Relaxed structures: P42/mnm CoGa3(100) on F-43m CdSe(110)

2 cells of CoGa3(100) on 3 of CdSe(110), with [010] along [001]; the film is strained by +2.0% and −0.8% in the plane and −0.3% along its normal. The learned potential PET-MAD placed the film on the substrate, for up to three pairs of terminations. DFT then relaxed up to 6 Å on each side of the interface, with the rest of the substrate held and the rest of the film rigid, and the same atoms of each slab alone.

The interface (33 Cd, 16 Co, 48 Ga and 33 Se atoms), relaxed in r2SCAN+rVV10:
130
Lattice="0 6.1109 0 -12.9632 0 0 0 0 48" pbc="T T F"
Se -10.797 1.693 6.524
Se -6.476 1.693 6.524
Se -2.155 1.693 6.524
Cd -12.958 0.479 7.256
Cd -8.637 0.479 7.256
Cd -4.316 0.479 7.256
Cd -10.798 3.071 8.749
Cd -6.477 3.071 8.749
Cd -2.156 3.071 8.749
Se -12.96 4.598 8.919
Se -8.639 4.598 8.919
Se -4.318 4.598 8.919
Se -10.798 1.574 10.986
Se -6.477 1.574 10.986
Se -2.156 1.574 10.986
Cd -12.958 0.041 11.075
Cd -8.637 0.041 11.075
Cd -4.316 0.041 11.075
Cd -10.803 3.055 13.181
Cd -6.482 3.055 13.181
Cd -2.16 3.055 13.181
Se -8.642 4.583 13.181
Se -4.321 4.583 13.181
Se 0 4.583 13.181
Cd -8.642 0 15.341
Cd -4.321 0 15.341
Cd 0 0 15.341
Se -10.803 1.528 15.341
Se -6.482 1.528 15.341
Se -2.16 1.528 15.341
Cd -10.803 3.055 17.502
Cd -6.482 3.055 17.502
Cd -2.16 3.055 17.502
Se -8.642 4.583 17.502
Se -4.321 4.583 17.502
Se 0 4.583 17.502
Cd -8.642 0 19.663
Cd -4.321 0 19.663
Cd 0 0 19.663
Se -10.803 1.528 19.663
Se -6.482 1.528 19.663
Se -2.16 1.528 19.663
Cd -10.803 3.055 21.823
Cd -6.482 3.055 21.823
Cd -2.16 3.055 21.823
Se -8.642 4.583 21.823
Se -4.321 4.583 21.823
Se 0 4.583 21.823
Cd -8.686 0.127 23.857
Se -10.919 1.478 23.934
Se -6.454 1.478 23.94
Se -2.211 1.547 23.999
Cd -0.136 6.034 24.048
Cd -4.282 6.023 24.059
Cd -10.802 3.103 25.971
Cd -6.647 3.098 25.978
Se -8.724 4.699 25.991
Se -4.442 4.494 26.23
Se -0.054 4.494 26.214
Cd -2.247 2.923 26.324
Se -2.286 0.894 27.996
Se -10.733 1.793 28.321
Se -6.848 1.788 28.325
Cd -8.797 5.774 28.396
Cd -12.713 5.88 28.518
Cd -4.844 5.899 28.523
Co -8.801 1.861 29.92
Ga -10.266 3.867 29.876
Ga -7.339 3.85 29.893
Co -2.323 2.03 30.044
Ga -3.936 3.616 29.953
Ga -0.73 3.635 29.974
Co -12.058 4.911 31.042
Co -5.554 4.906 31.038
Ga -10.419 0.579 31.054
Ga -7.185 0.582 31.053
Ga -3.965 0.685 31.068
Ga -0.678 0.689 31.059
Ga -8.82 2.741 32.03
Ga -11.998 2.802 32.032
Ga -5.601 2.802 32.042
Ga -2.337 2.797 32.133
Co -12.024 0.7 32.962
Co -5.582 0.698 32.963
Ga -10.544 4.889 33.02
Ga -7.067 4.887 33.02
Ga -4.037 4.918 32.981
Ga -0.612 4.919 32.98
Ga -7.263 1.874 34.144
Co -8.806 3.784 34.13
Ga -10.381 1.898 34.175
Ga -3.933 1.903 34.193
Ga -0.745 1.88 34.161
Co -2.322 3.796 34.17
Ga -12.042 5.909 35.11
Ga -8.8 5.907 35.103
Ga -5.56 5.909 35.11
Ga -2.318 5.907 35.103
Ga -7.239 3.758 36.047
Ga -0.757 3.758 36.047
Co -8.815 1.898 36.068
Co -2.333 1.898 36.068
Ga -10.334 3.825 36.059
Ga -3.853 3.825 36.059
Ga -7.106 0.762 37.248
Ga -0.625 0.762 37.248
Co -12.053 4.967 37.221
Co -5.571 4.967 37.221
Ga -10.461 0.686 37.281
Ga -3.979 0.686 37.281
Ga -8.834 2.869 38.135
Ga -2.352 2.869 38.135
Ga -11.999 2.873 38.186
Ga -5.517 2.873 38.186
Co -12.052 0.771 39.125
Co -5.571 0.771 39.125
Ga -7.103 4.938 39.134
Ga -0.622 4.938 39.134
Ga -10.579 5.02 39.423
Ga -4.098 5.02 39.423
Co -8.815 3.721 40.19
Co -2.333 3.721 40.19
Ga -10.346 1.943 40.343
Ga -3.865 1.943 40.343
Ga -7.291 1.965 40.357
Ga -0.81 1.965 40.357
Ga -8.524 5.722 41.349
Ga -2.042 5.722 41.349
Ga -12.312 5.926 41.486
Ga -5.83 5.926 41.486

The strained slab of P42/mnm CoGa3(100) alone (16 Co and 48 Ga atoms), relaxed in r2SCAN+rVV10:
64
Lattice="0 6.1109 0 -12.9632 0 0 0 0 25.6" pbc="T T F"
Ga -10.435 3.662 7.043
Ga -7.229 3.661 7.049
Ga -3.953 3.662 7.042
Ga -0.748 3.661 7.048
Co -8.832 2.007 7.112
Co -2.35 2.008 7.111
Ga -10.555 0.544 7.805
Ga -7.106 0.544 7.802
Ga -4.073 0.543 7.805
Ga -0.625 0.544 7.801
Co -12.072 4.833 8.19
Co -5.59 4.833 8.19
Ga -12.067 2.708 9.147
Ga -5.584 2.708 9.147
Ga -8.847 2.59 9.234
Ga -2.365 2.59 9.234
Co -12.066 0.622 10.046
Co -5.585 0.622 10.046
Ga -10.505 4.905 10.042
Ga -7.155 4.905 10.043
Ga -4.023 4.906 10.042
Ga -0.673 4.905 10.043
Co -8.831 3.74 11.234
Co -2.349 3.74 11.234
Ga -10.434 1.83 11.282
Ga -7.252 1.808 11.252
Ga -3.953 1.83 11.282
Ga -0.77 1.808 11.252
Ga -8.825 5.848 12.184
Ga -2.344 5.848 12.184
Ga -12.067 5.85 12.191
Ga -5.586 5.85 12.191
Co -8.84 1.839 13.149
Co -2.359 1.839 13.149
Ga -7.264 3.7 13.128
Ga -0.783 3.7 13.128
Ga -10.36 3.767 13.141
Ga -3.878 3.767 13.141
Ga -7.132 0.703 14.329
Ga -0.65 0.703 14.329
Co -12.078 4.909 14.302
Co -5.596 4.909 14.302
Ga -10.486 0.628 14.362
Ga -4.005 0.628 14.362
Ga -8.859 2.811 15.216
Ga -2.378 2.811 15.216
Ga -12.024 2.815 15.267
Ga -5.543 2.815 15.267
Co -12.078 0.713 16.207
Co -5.596 0.713 16.207
Ga -7.129 4.879 16.215
Ga -0.647 4.879 16.215
Ga -10.605 4.961 16.504
Ga -4.123 4.961 16.504
Co -8.84 3.663 17.271
Co -2.358 3.663 17.271
Ga -10.372 1.884 17.425
Ga -7.317 1.907 17.438
Ga -3.89 1.884 17.425
Ga -0.835 1.907 17.438
Ga -8.549 5.663 18.43
Ga -2.068 5.663 18.43
Ga -12.337 5.868 18.568
Ga -5.856 5.868 18.568

The interface (33 Cd, 16 Co, 48 Ga and 33 Se atoms), relaxed in r2SCAN+rVV10:
130
Lattice="0 6.1109 0 -12.9632 0 0 0 0 50.4" pbc="T T F"
Se -10.797 1.693 7.512
Se -6.476 1.693 7.512
Se -2.155 1.693 7.512
Cd -12.958 0.479 8.244
Cd -8.637 0.479 8.244
Cd -4.316 0.479 8.244
Cd -10.798 3.071 9.737
Cd -6.477 3.071 9.737
Cd -2.156 3.071 9.737
Se -12.96 4.598 9.906
Se -8.639 4.598 9.906
Se -4.318 4.598 9.906
Se -10.798 1.574 11.974
Se -6.477 1.574 11.974
Se -2.156 1.574 11.974
Cd -12.958 0.041 12.063
Cd -8.637 0.041 12.063
Cd -4.316 0.041 12.063
Cd -10.803 3.055 14.169
Cd -6.482 3.055 14.169
Cd -2.16 3.055 14.169
Se -8.642 4.583 14.169
Se -4.321 4.583 14.169
Se 0 4.583 14.169
Cd -8.642 0 16.329
Cd -4.321 0 16.329
Cd 0 0 16.329
Se -10.803 1.528 16.329
Se -6.482 1.528 16.329
Se -2.16 1.528 16.329
Cd -10.803 3.055 18.49
Cd -6.482 3.055 18.49
Cd -2.16 3.055 18.49
Se -8.642 4.583 18.49
Se -4.321 4.583 18.49
Se 0 4.583 18.49
Cd -8.642 0 20.65
Cd -4.321 0 20.65
Cd 0 0 20.65
Se -10.803 1.528 20.65
Se -6.482 1.528 20.65
Se -2.16 1.528 20.65
Cd -10.803 3.055 22.811
Cd -6.482 3.055 22.811
Cd -2.16 3.055 22.811
Se -8.642 4.583 22.811
Se -4.321 4.583 22.811
Se 0 4.583 22.811
Se -10.842 1.491 24.91
Se -6.445 1.491 24.912
Cd -8.644 0.026 24.979
Se -2.159 1.539 25.008
Cd -4.285 6.076 24.991
Cd -0.036 6.07 24.996
Cd -10.948 3.128 26.988
Cd -6.346 3.125 26.993
Se -8.645 4.436 27.022
Cd -2.155 2.965 27.215
Se -4.212 4.644 27.223
Se -0.11 4.658 27.24
Se -6.342 1.244 28.832
Se -10.948 1.261 28.838
Cd -8.656 5.727 29.279
Cd -4.042 0.037 29.472
Cd -0.286 0.06 29.498
Se -2.178 2.046 29.807
Ga -7.308 2.238 30.801
Ga -9.873 2.26 30.759
Co -2.186 0.031 31.423
Ga -3.733 4.242 31.473
Ga -0.641 4.249 31.475
Ga -10.26 4.614 31.594
Ga -7.089 4.637 31.594
Co -8.673 0.259 31.772
Ga -3.883 1.407 32.505
Ga -0.511 1.415 32.51
Co -11.9 3.237 32.725
Co -5.471 3.228 32.693
Ga -10.444 1.221 32.928
Ga -6.953 1.211 33.004
Ga -2.193 5.436 33.645
Ga -12.076 5.316 33.735
Ga -5.253 5.314 33.72
Ga -8.692 5.295 33.772
Ga -3.803 3.142 34.578
Ga -0.578 3.145 34.591
Co -11.945 1.325 34.687
Co -5.389 1.326 34.689
Ga -10.45 3.276 34.691
Ga -6.876 3.303 34.695
Ga -7.073 0.118 35.846
Ga -3.737 0.13 35.833
Ga -0.659 0.141 35.818
Co -8.675 4.342 35.837
Co -2.194 4.365 35.789
Ga -10.277 0.116 35.86
Ga -11.911 2.246 36.795
Ga -8.669 2.249 36.788
Ga -5.429 2.246 36.795
Ga -2.188 2.249 36.788
Co -8.671 0.143 37.722
Co -2.189 0.143 37.722
Ga -10.219 4.335 37.736
Ga -3.737 4.335 37.736
Ga -7.105 4.352 37.717
Ga -0.623 4.352 37.717
Ga -10.33 1.328 38.929
Ga -7.013 1.329 38.93
Ga -3.848 1.328 38.929
Ga -0.531 1.329 38.93
Co -11.912 3.184 38.901
Co -5.43 3.184 38.901
Ga -8.663 5.237 39.792
Ga -2.181 5.237 39.792
Ga -11.911 5.271 39.854
Ga -5.429 5.271 39.854
Co -11.91 1.266 40.746
Co -5.429 1.266 40.746
Ga -10.458 3.145 41.042
Ga -3.976 3.145 41.042
Ga -6.883 3.155 41.029
Ga -0.401 3.155 41.029
Co -8.671 4.451 41.873
Co -2.19 4.451 41.873
Ga -10.215 0.143 41.975
Ga -7.132 0.145 41.98
Ga -3.733 0.143 41.975
Ga -0.65 0.145 41.98
Ga -8.656 2.356 42.891
Ga -2.174 2.356 42.891

The strained slab of P42/mnm CoGa3(100) alone (16 Co and 48 Ga atoms), relaxed in r2SCAN+rVV10:
64
Lattice="0 6.1109 0 -12.9632 0 0 0 0 25.6" pbc="T T F"
Ga -9.803 2.16 6.49
Ga -7.239 2.177 6.649
Ga -10.24 4.53 7.521
Ga -3.799 4.462 7.597
Ga -0.579 4.481 7.603
Ga -7.1 4.593 7.553
Co -8.673 0.281 7.677
Co -2.197 6.109 7.689
Ga -3.893 1.508 8.304
Ga -0.512 1.533 8.287
Ga -10.492 1.318 8.781
Co -11.934 3.296 8.785
Co -5.444 3.273 8.751
Ga -6.929 1.265 8.925
Ga -12.029 5.382 9.764
Ga -8.719 5.423 9.75
Ga -5.285 5.366 9.757
Ga -2.19 5.49 9.805
Ga -3.831 3.162 10.613
Ga -0.551 3.166 10.623
Co -11.906 1.371 10.691
Co -5.422 1.363 10.7
Ga -10.409 3.287 10.67
Ga -6.912 3.318 10.682
Co -8.675 4.377 11.82
Co -2.192 4.37 11.839
Ga -10.262 0.158 11.879
Ga -7.09 0.155 11.859
Ga -3.775 0.157 11.889
Ga -0.612 0.171 11.872
Ga -11.909 2.27 12.814
Ga -8.667 2.272 12.808
Ga -5.428 2.27 12.814
Ga -2.186 2.272 12.808
Co -8.669 0.167 13.741
Co -2.188 0.167 13.741
Ga -7.103 4.376 13.737
Ga -0.621 4.376 13.737
Ga -10.217 4.358 13.756
Ga -3.735 4.358 13.756
Ga -10.328 1.351 14.948
Ga -7.011 1.353 14.95
Ga -3.846 1.351 14.948
Ga -0.529 1.353 14.95
Co -11.91 3.208 14.921
Co -5.428 3.208 14.921
Ga -8.661 5.261 15.812
Ga -2.179 5.261 15.812
Ga -11.909 5.295 15.873
Ga -5.427 5.295 15.873
Co -11.908 1.29 16.765
Co -5.427 1.29 16.765
Ga -6.881 3.178 17.048
Ga -0.4 3.178 17.048
Ga -10.456 3.169 17.062
Ga -3.974 3.169 17.062
Co -8.669 4.475 17.893
Co -2.188 4.475 17.893
Ga -10.213 0.167 17.994
Ga -7.13 0.169 17.999
Ga -3.731 0.167 17.994
Ga -0.648 0.169 17.999
Ga -8.654 2.379 18.91
Ga -2.172 2.379 18.91

The interface (33 Cd, 16 Co, 48 Ga and 33 Se atoms), relaxed in r2SCAN+rVV10:
130
Lattice="0 6.1109 0 -12.9632 0 0 0 0 48" pbc="T T F"
Se -10.797 1.693 6.624
Se -6.476 1.693 6.624
Se -2.155 1.693 6.624
Cd -12.958 0.479 7.356
Cd -8.637 0.479 7.356
Cd -4.316 0.479 7.356
Cd -10.798 3.071 8.849
Cd -6.477 3.071 8.849
Cd -2.156 3.071 8.849
Se -12.96 4.598 9.018
Se -8.639 4.598 9.018
Se -4.318 4.598 9.018
Se -10.798 1.574 11.086
Se -6.477 1.574 11.086
Se -2.156 1.574 11.086
Cd -12.958 0.041 11.175
Cd -8.637 0.041 11.175
Cd -4.316 0.041 11.175
Cd -10.803 3.055 13.281
Cd -6.482 3.055 13.281
Cd -2.16 3.055 13.281
Se -8.642 4.583 13.281
Se -4.321 4.583 13.281
Se 0 4.583 13.281
Cd -8.642 0 15.441
Cd -4.321 0 15.441
Cd 0 0 15.441
Se -10.803 1.528 15.441
Se -6.482 1.528 15.441
Se -2.16 1.528 15.441
Cd -10.803 3.055 17.602
Cd -6.482 3.055 17.602
Cd -2.16 3.055 17.602
Se -8.642 4.583 17.602
Se -4.321 4.583 17.602
Se 0 4.583 17.602
Cd -8.642 0 19.762
Cd -4.321 0 19.762
Cd 0 0 19.762
Se -10.803 1.528 19.762
Se -6.482 1.528 19.762
Se -2.16 1.528 19.762
Cd -10.803 3.055 21.923
Cd -6.482 3.055 21.923
Cd -2.16 3.055 21.923
Se -8.642 4.583 21.923
Se -4.321 4.583 21.923
Se 0 4.583 21.923
Cd -8.653 0.089 24.006
Se -6.452 1.508 24.047
Se -10.854 1.521 24.064
Se -2.161 1.521 24.061
Cd -4.29 6.077 24.12
Cd -0.044 6.063 24.125
Cd -6.606 3.117 26.111
Cd -10.744 3.193 26.082
Se -4.354 4.493 26.241
Se -8.65 4.764 26.223
Cd -2.162 2.978 26.277
Se -0.022 4.58 26.326
Se -2.311 1.025 28.09
Se -6.688 1.644 28.338
Se -10.685 1.815 28.375
Cd -4.602 5.544 28.672
Cd -12.675 5.912 28.685
Cd -8.56 5.226 28.869
Ga -12.242 3.288 29.667
Ga -8.583 2.691 29.828
Ga -1.579 2.381 29.97
Ga -5.171 2.93 30.025
Ga -10.016 0.388 30.925
Ga -6.992 0.412 31.008
Ga -3.931 0.928 31.081
Co -11.785 5.021 31.114
Co -5.253 4.988 31.11
Ga -0.389 0.542 31.335
Ga -10.141 3.637 32.025
Ga -3.441 3.811 32.012
Co -8.539 1.83 32.121
Ga -6.984 3.707 32.088
Ga -0.502 3.823 32.248
Co -2.049 1.896 32.276
Ga -11.627 5.837 33.231
Ga -5.23 5.784 33.219
Ga -8.575 5.877 33.274
Ga -2.155 5.916 33.259
Ga -10.074 1.92 34.092
Ga -7.017 1.853 34.089
Ga -0.497 1.88 34.142
Ga -3.647 1.967 34.108
Co -8.508 3.748 34.092
Co -2.044 3.786 34.151
Co -11.748 0.75 35.287
Co -5.298 0.748 35.264
Ga -10.177 4.931 35.329
Ga -6.856 4.955 35.298
Ga -3.704 4.957 35.347
Ga -0.354 4.974 35.294
Ga -11.765 2.852 36.246
Ga -5.283 2.852 36.246
Ga -8.525 2.854 36.253
Ga -2.043 2.854 36.253
Ga -10.202 0.752 37.181
Ga -6.834 0.769 37.2
Ga -3.72 0.752 37.181
Ga -0.352 0.769 37.2
Co -11.766 4.95 37.187
Co -5.284 4.95 37.187
Co -8.528 1.926 38.349
Co -2.046 1.926 38.349
Ga -10.12 3.738 38.403
Ga -6.931 3.737 38.399
Ga -3.639 3.738 38.403
Ga -0.449 3.737 38.399
Ga -11.76 5.992 39.242
Ga -5.279 5.992 39.242
Ga -8.521 5.969 39.311
Ga -2.039 5.969 39.311
Co -8.52 3.82 40.217
Co -2.039 3.82 40.217
Ga -10.053 2.017 40.659
Ga -6.986 2.026 40.668
Ga -3.571 2.017 40.659
Ga -0.504 2.026 40.668
Co -11.761 0.526 41.325
Co -5.279 0.526 41.325
Ga -10.154 4.992 41.402
Ga -6.888 4.992 41.398
Ga -3.672 4.992 41.402
Ga -0.406 4.992 41.398

The strained slab of P42/mnm CoGa3(100) alone (16 Co and 48 Ga atoms), relaxed in r2SCAN+rVV10:
64
Lattice="0 6.1109 0 -12.9632 0 0 0 0 25.6" pbc="T T F"
Ga -12.731 3.724 6.871
Ga -3.471 4.724 7
Ga -2.046 2.66 7.226
Ga -5.365 2.88 7.519
Ga -3.823 0.844 8.135
Ga -10.131 0.577 8.339
Ga -0.391 0.631 8.37
Ga -6.81 0.71 8.389
Co -11.768 5.081 8.415
Co -5.315 4.986 8.487
Ga -10.086 3.556 8.939
Ga -7.157 3.772 9.32
Co -8.578 1.835 9.546
Ga -0.496 3.766 9.517
Co -2.026 1.849 9.555
Ga -3.606 3.715 9.577
Ga -11.688 5.792 10.546
Ga -8.581 5.847 10.528
Ga -5.274 5.867 10.534
Ga -2.1 5.858 10.468
Ga -6.983 1.897 11.408
Ga -0.483 1.872 11.418
Ga -10.138 1.983 11.377
Ga -3.553 1.852 11.458
Co -8.501 3.756 11.453
Co -2.042 3.777 11.471
Co -11.756 0.741 12.606
Co -5.287 0.746 12.606
Ga -10.197 4.928 12.627
Ga -6.84 4.952 12.621
Ga -3.709 4.954 12.644
Ga -0.37 4.966 12.632
Ga -11.759 2.845 13.57
Ga -8.52 2.847 13.576
Ga -5.278 2.845 13.57
Ga -2.038 2.847 13.576
Ga -10.196 0.745 14.505
Ga -3.714 0.745 14.505
Ga -6.828 0.762 14.523
Ga -0.347 0.762 14.523
Co -11.76 4.943 14.511
Co -5.279 4.943 14.511
Co -8.522 1.918 15.673
Co -2.041 1.918 15.673
Ga -10.114 3.731 15.727
Ga -6.925 3.729 15.723
Ga -3.633 3.731 15.727
Ga -0.443 3.729 15.723
Ga -11.754 5.984 16.565
Ga -8.515 5.962 16.634
Ga -5.273 5.984 16.565
Ga -2.034 5.962 16.634
Co -8.515 3.813 17.541
Co -2.033 3.813 17.541
Ga -10.047 2.01 17.983
Ga -6.98 2.019 17.992
Ga -3.566 2.01 17.983
Ga -0.498 2.019 17.992
Co -11.755 0.519 18.649
Co -5.274 0.519 18.649
Ga -10.149 4.985 18.726
Ga -6.882 4.985 18.722
Ga -3.667 4.985 18.726
Ga -0.4 4.985 18.722
